Relaxed surfaces of SiC26Ca27Se9 (P3m1)

Miller indices refer to the conventional cell with roughly a = 12.4 Å, c = 9.3 Å. A slab's termination, or an adsorbate's site, needn't be the most stable one. Unless it was free, the lattice is the bulk crystal's, which may come from another functional.

A (10-10) slab (26 C, 27 Ca, 9 Se and 1 Si atoms), relaxed in r2SCAN with the first 27 atoms held:
63
Lattice="9.2835 0 0 0 12.3075 0 0 0 25.7051" pbc="T T F"
Ca 0.007 0 11.102
Se 4.664 0 11.092
Ca 9.257 4.035 11.132
Se 4.634 4.088 11.101
Se 4.634 8.219 11.101
Ca 9.257 8.272 11.132
Ca 2.857 2.041 12.283
Ca 6.457 2.052 12.277
Ca 6.409 6.154 12.299
Ca 2.857 10.266 12.283
Ca 6.457 10.256 12.277
Ca 2.884 6.154 12.487
C 0.013 0 13.461
C 1.343 0 13.461
C 7.966 0 13.461
C 0.03 4.1 13.495
C 1.355 4.084 13.539
C 7.98 4.105 13.451
C 0.03 8.208 13.495
C 1.355 8.223 13.539
C 7.98 8.203 13.451
Ca 0.007 2.043 14.641
Se 4.664 2.052 14.646
Ca 0.007 10.264 14.641
Se 4.664 10.255 14.646
Se 4.707 6.154 14.706
Ca 9.236 6.154 14.653
Se 4.776 1.962 7.652
Se 4.776 10.346 7.652
Se 4.623 6.154 7.868
Ca 2.952 3.785 8.719
Ca 2.952 8.522 8.719
Ca 2.91 0 8.83
Ca 6.508 0 8.842
Ca 6.402 4.015 8.824
Ca 6.402 8.293 8.824
Si 1.415 6.154 9.68
C 8.893 6.154 9.752
C 0.052 2.028 9.86
C 0.052 10.279 9.86
C 1.374 1.977 10
C 1.374 10.33 10
C 8.01 2.078 10.053
C 7.674 6.154 10.141
C 8.01 10.23 10.053
Ca 2.73 0 15.628
Ca 6.599 4.075 15.644
Ca 6.599 8.233 15.644
Ca 6.608 0 15.653
Ca 2.7 4.085 15.722
Ca 2.7 8.222 15.722
C 1.349 1.94 16.912
C 7.982 2.175 16.889
C 1.396 6.154 16.871
C 7.982 10.132 16.889
C 1.349 10.368 16.912
C 0.023 2.055 16.962
C 0.08 6.154 16.969
C 8.019 6.154 16.964
C 0.023 10.252 16.962
Ca 0.279 0 18.202
Ca 9.083 4.113 18.199
Ca 9.083 8.195 18.199

A (20-21) slab (78 C, 81 Ca, 27 Se and 3 Si atoms), relaxed in r2SCAN with the first 81 atoms held:
189
Lattice="12.3075 0 0 6.1538 21.4088 0 0 0 29.2723" pbc="T T F"
Se 8.206 17.788 11.786
Se 16.409 17.788 11.786
Ca 6.154 15.637 11.903
Ca 10.255 15.609 11.899
Ca 14.36 15.609 11.899
Se 12.308 17.796 11.86
Ca 4.084 8.898 12.132
Ca 8.224 8.898 12.132
C 4.045 13.767 12.145
C 8.263 13.767 12.145
Ca 12.308 8.945 12.2
C 12.308 13.77 12.21
C 6.154 21.242 12.403
C 10.259 21.259 12.401
C 14.356 21.259 12.401
Ca 10.262 11.936 12.519
Ca 14.353 11.936 12.519
Ca 6.154 11.991 12.465
C 4.1 0.985 13.103
C 8.208 0.985 13.103
C 12.308 0.987 13.065
Se 4.088 6.17 13.319
Se 8.219 6.17 13.319
Se 12.308 6.2 13.325
Ca 2.041 4.04 13.459
Ca 10.266 4.04 13.459
Ca 6.154 3.962 13.65
C 12.308 2.141 13.728
Ca 6.154 18.754 13.706
Ca 10.235 18.783 13.708
Ca 14.38 18.783 13.708
C 4.084 2.112 13.8
C 8.223 2.112 13.8
C 6.154 9.352 13.77
C 10.246 9.664 13.953
C 14.369 9.664 13.953
Ca 6.154 0.342 14.068
Ca 2.043 0.395 14.085
Ca 10.264 0.395 14.085
C 6.154 10.464 14.409
C 10.286 10.829 14.602
C 14.329 10.829 14.602
Se 6.154 16.002 14.838
Ca 8.387 13.939 14.917
Ca 16.228 13.939 14.917
Se 10.308 16.072 14.863
Se 14.307 16.072 14.863
Ca 12.308 13.839 14.983
Ca 6.154 7.113 15.242
Ca 10.256 7.165 15.246
Ca 14.359 7.165 15.246
Si 6.154 12.038 15.313
C 10.333 11.982 15.254
C 14.282 11.982 15.254
C 8.197 19.482 15.497
C 12.308 19.515 15.508
C 16.418 19.482 15.497
Ca 4.035 10.164 15.647
Ca 8.272 10.164 15.647
Ca 12.308 10.208 15.638
C 8.233 20.651 16.139
C 16.383 20.651 16.139
C 12.308 20.674 16.173
Se 2.052 4.431 16.408
Se 10.255 4.431 16.408
Ca 4.101 2.252 16.521
Ca 8.207 2.252 16.521
Ca 12.308 2.28 16.525
Se 6.154 4.439 16.482
C 2.109 0.409 16.767
C 6.154 0.413 16.832
C 10.198 0.409 16.767
Ca 8.224 16.949 16.754
Ca 16.391 16.949 16.754
Ca 12.308 16.996 16.822
C 4.105 7.901 17.023
C 8.203 7.901 17.023
C 12.308 7.885 17.025
Ca 6.154 20.042 17.087
Ca 10.262 19.987 17.14
Ca 14.353 19.987 17.14
Ca 4.021 0.714 8.062
Ca 8.286 0.714 8.062
Ca 12.308 0.861 8.113
C 6.154 13.088 8.379
C 10.269 13.102 8.352
C 14.346 13.102 8.352
C 6.154 14.391 8.527
C 10.268 14.403 8.519
C 14.347 14.403 8.519
Se 10.212 19.478 8.67
Se 14.403 19.478 8.67
Se 6.154 19.592 8.661
Ca 8.198 17.268 8.912
Ca 12.308 17.257 8.945
Ca 16.417 17.268 8.912
C 6.154 15.629 9.052
C 10.263 15.627 9.073
C 14.352 15.627 9.073
C 6.154 1.139 9.223
C 2.067 1.642 9.3
C 10.24 1.642 9.3
Ca 6.154 10.836 9.346
Ca 10.267 10.877 9.336
Ca 14.348 10.877 9.336
C 6.154 2.401 9.516
Ca 4.094 13.81 9.453
Ca 8.214 13.81 9.453
Ca 12.308 13.807 9.483
C 2.02 2.874 9.852
C 10.287 2.874 9.852
Si 6.154 4.078 10.136
Se 6.154 8.01 10.146
Se 10.334 8.046 10.118
Se 14.281 8.046 10.118
Ca 3.87 5.923 10.405
Ca 8.437 5.923 10.405
Ca 12.308 5.805 10.489
C 1.973 3.932 10.639
C 10.334 3.932 10.639
Ca 12.308 20.41 10.667
Ca 8.195 20.476 10.7
Ca 16.42 20.476 10.7
C 4.095 11.391 10.945
C 8.212 11.391 10.945
C 12.308 11.421 10.957
Ca 4.059 2.271 11.062
Ca 8.248 2.271 11.062
Ca 12.308 2.295 11.084
C 4.071 12.598 11.524
C 8.237 12.598 11.524
C 12.308 12.616 11.565
C 4.081 9.045 17.705
C 8.227 9.045 17.705
C 12.308 9.039 17.681
Se 4.094 14.213 17.841
Se 8.213 14.213 17.841
Se 12.308 14.224 17.837
Ca 10.267 11.968 18.098
Ca 14.348 11.968 18.098
Ca 12.308 5.541 18.169
C 12.308 10.201 18.313
Ca 6.154 11.889 18.283
C 4.068 10.197 18.359
C 8.24 10.197 18.359
Ca 4.115 5.309 18.53
Ca 8.192 5.309 18.53
Ca 6.154 8.379 18.628
C 6.154 17.512 18.581
Ca 10.258 8.39 18.741
Ca 14.357 8.39 18.741
C 10.21 17.515 18.71
C 14.405 17.515 18.71
C 10.36 18.757 19.172
C 14.255 18.757 19.172
C 6.154 18.607 19.265
Ca 6.154 0.61 19.408
Ca 2.16 0.799 19.374
Ca 10.148 0.799 19.374
Se 4.176 2.615 19.48
Se 8.132 2.615 19.48
Se 12.308 2.708 19.512
Ca 6.154 15.001 19.556
Ca 10.277 15.053 19.609
Ca 14.338 15.053 19.609
C 10.43 19.979 19.689
C 14.185 19.979 19.689
C 6.154 6.353 20.112
C 1.863 6.244 20.207
C 10.444 6.244 20.207
Si 6.154 20.184 20.212
Ca 8.425 18.503 20.481
Ca 16.19 18.503 20.481
Ca 12.308 18.556 20.578
C 6.154 7.508 20.799
C 10.43 7.425 20.872
C 14.185 7.425 20.872
Se 10.295 12.528 20.917
Se 14.32 12.528 20.917
Ca 12.308 10.415 21.037
Ca 4.069 10.513 21.044
Ca 8.238 10.513 21.044
Se 6.154 12.605 21.031
Ca 12.308 5.024 21.205
C 10.102 8.626 21.302
C 14.513 8.626 21.302
C 6.154 8.672 21.418
Ca 4.036 6.899 21.679
Ca 8.272 6.899 21.679

A (21-30) slab (78 C, 81 Ca, 27 Se and 3 Si atoms), relaxed in r2SCAN with the first 78 atoms held:
189
Lattice="9.2835 0 0 0 32.5626 0 0 0 28.4922" pbc="T T F"
Ca 2.83 8.528 12.033
Ca 2.83 19.381 12.03
Ca 6.484 19.366 12.013
Ca 2.857 30.226 12.034
Ca 6.457 30.237 12.031
Ca 6.484 8.52 12.055
C 1.355 17.129 12.447
C 0.03 6.236 12.476
C 7.98 6.192 12.479
C 1.355 6.282 12.483
C 7.98 17.047 12.483
C 0.03 17.089 12.47
C 0.013 27.911 12.479
C 1.343 27.911 12.479
C 7.966 27.911 12.479
Se 4.634 3.887 12.939
Se 4.634 14.736 12.911
Ca 9.257 14.756 12.854
Ca 0.007 25.594 12.925
Se 4.664 25.584 12.927
Ca 9.257 3.927 12.985
Ca 2.884 12.267 13.216
Ca 6.409 1.543 13.395
Ca 6.409 12.391 13.358
Ca 2.83 23.261 13.374
Ca 6.484 23.283 13.37
Ca 2.884 1.482 13.573
C 1.355 10.014 13.776
C 0.03 10.055 13.799
C 7.98 10.087 13.828
C 0.067 20.933 13.822
C 1.39 20.933 13.822
C 8.014 20.933 13.822
C 7.98 31.793 13.813
C 1.355 31.745 13.889
C 0.03 31.774 13.853
Ca 0.007 7.75 14.278
Se 4.664 7.753 14.268
Ca 9.236 18.614 14.268
Se 4.707 18.666 14.258
Ca 0.007 29.455 14.263
Se 4.664 29.462 14.271
Ca 2.857 5.435 14.726
Ca 6.457 5.427 14.717
Ca 6.409 16.303 14.713
Ca 2.884 16.487 14.678
Ca 2.857 27.139 14.707
Ca 6.457 27.135 14.718
C 0.03 24.79 15.138
C 1.355 24.773 15.094
C 0.03 3.093 15.197
C 1.355 3.093 15.244
C 7.98 3.102 15.155
Si 1.433 13.955 15.165
C 7.619 13.955 15.165
C 8.901 13.955 15.165
C 7.98 24.814 15.174
Ca 9.236 0.773 15.619
Se 4.634 11.613 15.616
Ca 9.257 11.554 15.627
Se 4.707 22.444 15.567
Ca 9.236 22.479 15.607
Se 4.707 0.756 15.669
Ca 6.484 30.996 16.042
Ca 2.857 9.292 16.062
Ca 6.457 9.304 16.06
Ca 6.484 20.15 16.083
Ca 2.83 20.157 16.062
Ca 2.83 31.011 16.059
C 0.013 6.978 16.508
C 1.343 6.978 16.508
C 7.966 6.978 16.508
C 7.98 17.822 16.507
C 0.03 17.865 16.504
C 1.355 17.911 16.511
C 0.03 28.718 16.499
C 7.98 28.677 16.512
C 1.355 28.759 16.475
Se 4.724 31.564 7.601
Ca 2.75 29.601 8.347
Ca 6.653 29.621 8.367
C 0.047 27.515 8.478
C 1.364 27.436 8.647
Ca 0.134 25.237 8.729
C 8.022 27.408 8.68
Se 4.653 24.466 8.843
Se 4.667 13.699 8.935
Se 4.762 2.983 9.07
Ca 2.965 0.646 9.26
Ca 6.419 0.689 9.506
Ca 2.719 11.675 9.631
Ca 6.613 11.7 9.67
Ca 2.806 22.444 9.707
Ca 6.5 22.448 9.721
C 0.042 31.167 9.742
C 0.021 20.48 9.845
C 0.051 9.582 9.896
C 1.365 31.091 9.869
C 8.001 31.139 9.917
C 7.989 20.42 10.039
C 1.362 9.518 10.091
C 8.019 9.556 10.081
C 1.334 20.41 10.055
Ca 9.251 7.251 10.224
Si 1.091 2.793 10.328
Se 4.837 6.973 10.318
Se 4.662 17.701 10.349
Ca 0.037 18.211 10.256
Se 4.684 28.638 10.271
Ca 0.042 28.879 10.368
Ca 2.871 26.359 10.531
Ca 6.495 26.355 10.521
Ca 3.101 4.811 10.696
Ca 2.949 15.364 10.737
Ca 6.432 4.525 10.792
Ca 6.358 15.374 10.762
C 8.703 2.529 10.892
C 1.298 24.157 10.924
C 9.277 13.323 10.963
C 9.25 24.147 10.966
C 1.32 13.273 11.068
C 7.933 24.104 11.106
C 7.958 13.277 11.189
C 7.605 2.232 11.481
Ca 0.04 0.148 11.562
Se 4.69 10.804 11.609
Ca 9.278 11.054 11.688
Se 4.657 21.665 11.731
Ca 0.007 21.857 11.674
Se 4.571 32.521 11.71
Ca 9.245 4.638 16.98
Ca 9.221 15.553 17.045
Ca 0.1 26.352 17.021
Se 4.626 15.447 17.058
Se 4.563 26.268 17.059
Ca 6.548 2.313 17.169
Se 4.707 4.578 17.193
Ca 2.941 23.837 17.241
Ca 2.725 2.303 17.314
Ca 6.479 23.998 17.377
Ca 3.034 12.856 17.528
Ca 6.407 13.188 17.629
C 1.366 32.396 17.719
C 7.887 21.65 17.826
C 0.093 0.134 17.876
C 8.082 0.499 17.883
C 7.944 11.013 17.934
C 9.197 21.806 17.869
C 1.233 21.978 17.857
C 1.312 10.952 18.024
C 9.267 11.009 18.014
Ca 0 8.616 18.199
Se 4.634 8.393 18.372
Ca 2.699 16.933 18.405
Ca 0.006 19.407 18.375
Ca 2.935 28.2 18.398
Ca 9.174 30.243 18.402
Ca 6.673 27.723 18.526
Se 5.02 30.084 18.452
Ca 2.64 6.196 18.636
Se 4.303 19.246 18.551
Ca 6.65 6.295 18.656
Ca 6.603 17.116 18.674
C 8.008 25.245 18.806
C 1.445 3.748 18.984
C 7.81 14.753 18.992
C 0.211 4.118 19.281
C 8.178 4.353 19.386
C 8.844 15.461 19.42
C 8.692 26.188 19.403
Ca 9.17 1.79 19.621
Ca 0.089 12.976 19.569
C 0.743 16.073 19.554
Ca 6.328 20.861 19.696
Se 4.569 23.135 19.715
Ca 6.528 10.02 19.838
Ca 9.035 23.301 19.813
Ca 2.7 9.883 19.894
Se 4.534 12.119 19.919
Ca 2.548 21.185 19.87
Si 0.341 27.6 19.966
C 7.659 18.808 20.218
C 1.312 7.744 20.251
C 7.977 8.019 20.338
C 0.019 8.023 20.437
C 8.545 19.74 20.635
C 0.277 20.571 20.753
Ca 9.125 5.828 21.084
Ca 9.215 17.451 21.325
